Relaxed structures from a DFT study of a free-standing (101) film of 8 cation layers cut from polar orthorhombic (Pca21) Hf0.5Zr0.5O2; polar axis c, Hf and Zr in alternate planes, 1×2 cell, with 3 × (F⁻ added on the positive face and O replaced by F on the negative face) per 74 Å² cell

They can include metastable forms, forms that only their symmetry keeps from distorting, and reference structures, such as a clean host or a free molecule. Many lattices were held, and may come from another functional. Learned potentials proposed many of the starting structures, and made any amorphous part.

A film (6 F, 16 Hf, 61 O and 16 Zr atoms), relaxed in r2SCAN+rVV10:
99
Lattice="5.0387 0 0 0 14.6084 0 0 0 30.6" pbc="T T F"
F 0.938 4.091 6.977
O 1.805 13.199 8.173
F 4.568 0.976 8.503
F 4.503 8.438 8.735
O 2.184 2.149 8.893
Zr 1.266 4.026 8.871
O 2.208 5.87 8.975
O 2.049 9.616 8.962
Hf 1.287 0.283 9.141
Zr 1.225 11.563 9.142
Hf 1.26 7.724 9.394
O 4.323 11.345 9.462
O 4.437 3.963 9.588
O 0.543 13.455 10.373
Zr 3.572 2.214 10.535
O 2.794 0.158 10.612
O 0.241 6.526 10.631
Zr 3.614 9.645 10.621
O 2.154 3.879 10.841
Hf 3.51 5.61 10.821
O 2.747 7.65 10.778
O 0.412 1.48 10.892
O 2.236 11.363 10.874
O 0.469 9.045 11.063
Hf 3.789 12.903 11.099
O 4.557 11.392 12.133
O 4.48 4.468 12.269
Zr 1.346 0.339 12.43
O 2.796 1.988 12.484
O 2.238 5.745 12.557
Zr 1.265 7.716 12.556
O 2.754 9.383 12.574
O 2.31 12.986 12.685
O 4.569 14.089 12.741
Hf 1.283 3.796 12.773
Hf 1.388 11.046 12.852
O 4.452 7.264 13.173
O 0.418 2.079 13.548
O 0.536 9.477 13.849
Zr 3.69 5.701 14.229
Zr 3.731 13.015 14.338
O 2.284 0.172 14.391
O 2.698 3.682 14.41
Hf 3.68 1.794 14.486
O 2.211 7.41 14.467
Hf 3.731 9.022 14.533
O 2.824 11.009 14.495
O 0.531 12.152 14.542
O 0.496 4.886 14.567
O 4.644 0.143 15.409
O 4.568 7.573 15.749
Zr 1.382 3.813 16.137
Zr 1.4 11.097 16.122
O 4.643 2.799 16.199
O 2.823 5.518 16.202
O 2.789 12.866 16.239
O 2.323 1.805 16.276
O 2.304 9.112 16.316
Hf 1.383 14.517 16.333
Hf 1.385 7.2 16.393
O 4.62 10.224 16.363
O 0.467 5.497 17.23
O 0.462 12.815 17.192
Zr 3.734 1.925 17.874
Zr 3.753 9.183 17.884
O 2.353 3.67 18.016
O 0.489 0.866 18.075
Hf 3.727 5.29 18.117
O 2.35 10.967 18.071
Hf 3.768 12.591 18.123
O 2.858 14.525 18.121
O 2.793 7.179 18.159
O 0.478 8.188 18.223
O 4.7 3.546 18.875
O 4.694 10.885 19.07
Zr 1.475 0.082 19.721
O 2.737 1.878 19.828
Zr 1.423 7.328 19.801
O 2.721 9.099 19.821
O 2.268 5.308 19.908
O 2.295 12.674 19.904
O 4.781 13.479 19.864
Hf 1.295 3.394 20.047
O 4.75 6.137 19.981
Hf 1.434 10.727 19.993
O 0.431 1.519 20.767
O 0.463 8.958 20.94
Zr 3.577 5.316 21.449
Zr 3.679 12.806 21.373
O 4.978 3.885 21.591
O 2.912 0.004 21.674
O 2.781 7.23 21.725
O 2.868 10.895 21.685
F 0.411 11.727 21.719
Hf 3.794 2.009 21.751
O 2.502 3.595 21.815
Hf 3.705 9.054 21.752
F 4.144 1.664 23.601
F 4.132 8.983 23.623

A film (6 F, 16 Hf, 61 O and 16 Zr atoms), relaxed in r2SCAN+rVV10:
99
Lattice="5.0387 0 0 0 14.6084 0 0 0 30.6" pbc="T T F"
F 0.82 4.22 7.018
O 1.781 13.199 8.101
F 4.453 0.889 8.512
F 4.553 8.455 8.635
O 2.059 2.159 8.869
Zr 1.186 4.144 8.902
O 2.382 5.848 8.89
O 2.084 9.585 8.922
Hf 1.232 0.277 9.092
Zr 1.242 11.559 9.072
Hf 1.302 7.669 9.288
O 4.345 11.28 9.37
O 4.362 3.8 9.576
O 0.225 6.182 10.097
O 0.538 13.378 10.295
Zr 3.523 2.145 10.449
Zr 3.651 9.596 10.518
O 2.754 0.087 10.567
Hf 3.5 5.542 10.737
O 2.748 7.586 10.735
O 2.126 3.858 10.825
O 2.259 11.327 10.816
O 0.373 1.377 10.863
O 0.452 8.796 10.959
Hf 3.807 12.849 11.052
O 4.623 11.284 12.001
O 4.503 4.489 12.256
Zr 1.361 0.311 12.376
O 2.803 1.95 12.441
O 2.227 5.729 12.525
Zr 1.368 7.709 12.543
O 2.794 9.373 12.513
O 2.351 12.943 12.658
O 4.606 14.001 12.692
Hf 1.291 3.781 12.751
Hf 1.432 11.034 12.8
O 4.523 7.191 13.018
O 0.426 2.048 13.5
O 0.587 9.436 13.78
Zr 3.748 5.688 14.15
Zr 3.755 13.001 14.314
O 2.306 0.144 14.354
Hf 3.691 1.778 14.436
O 2.728 3.659 14.372
O 2.301 7.405 14.429
O 0.531 4.859 14.547
Hf 3.788 9.013 14.486
O 2.864 10.984 14.463
O 0.546 12.1 14.489
O 4.668 0.118 15.364
O 4.644 7.511 15.62
Zr 1.417 3.794 16.102
Zr 1.432 11.071 16.077
O 2.349 1.784 16.239
O 4.675 2.775 16.163
O 2.864 5.501 16.16
O 2.803 12.847 16.207
Hf 1.435 7.169 16.343
O 2.351 9.087 16.281
O 4.667 10.161 16.303
Hf 1.404 14.501 16.293
O 0.473 12.785 17.135
O 0.509 5.483 17.202
Zr 3.763 1.909 17.831
Zr 3.779 9.172 17.855
O 0.512 0.839 18.038
O 2.387 3.65 17.98
O 2.379 10.953 18.031
Hf 3.761 5.273 18.07
O 2.836 7.166 18.119
Hf 3.789 12.581 18.087
O 2.883 14.509 18.085
O 0.502 8.158 18.161
O 4.732 3.527 18.834
O 4.723 10.864 19.018
Zr 1.502 0.068 19.685
Zr 1.447 7.309 19.748
O 2.763 1.861 19.791
O 2.739 9.085 19.782
O 4.808 13.456 19.828
O 2.297 5.293 19.863
O 4.78 6.122 19.942
O 2.319 12.658 19.869
Hf 1.324 3.379 20.007
Hf 1.458 10.712 19.954
O 0.458 1.502 20.729
O 0.48 8.939 20.887
Zr 3.703 12.79 21.338
Zr 3.603 5.301 21.406
O 5.003 3.869 21.55
O 2.892 10.877 21.646
O 2.939 14.595 21.638
Hf 3.821 1.997 21.711
O 2.802 7.213 21.682
Hf 3.727 9.034 21.711
F 0.432 11.703 21.681
O 2.528 3.582 21.776
F 4.165 1.653 23.562
F 4.154 8.961 23.582
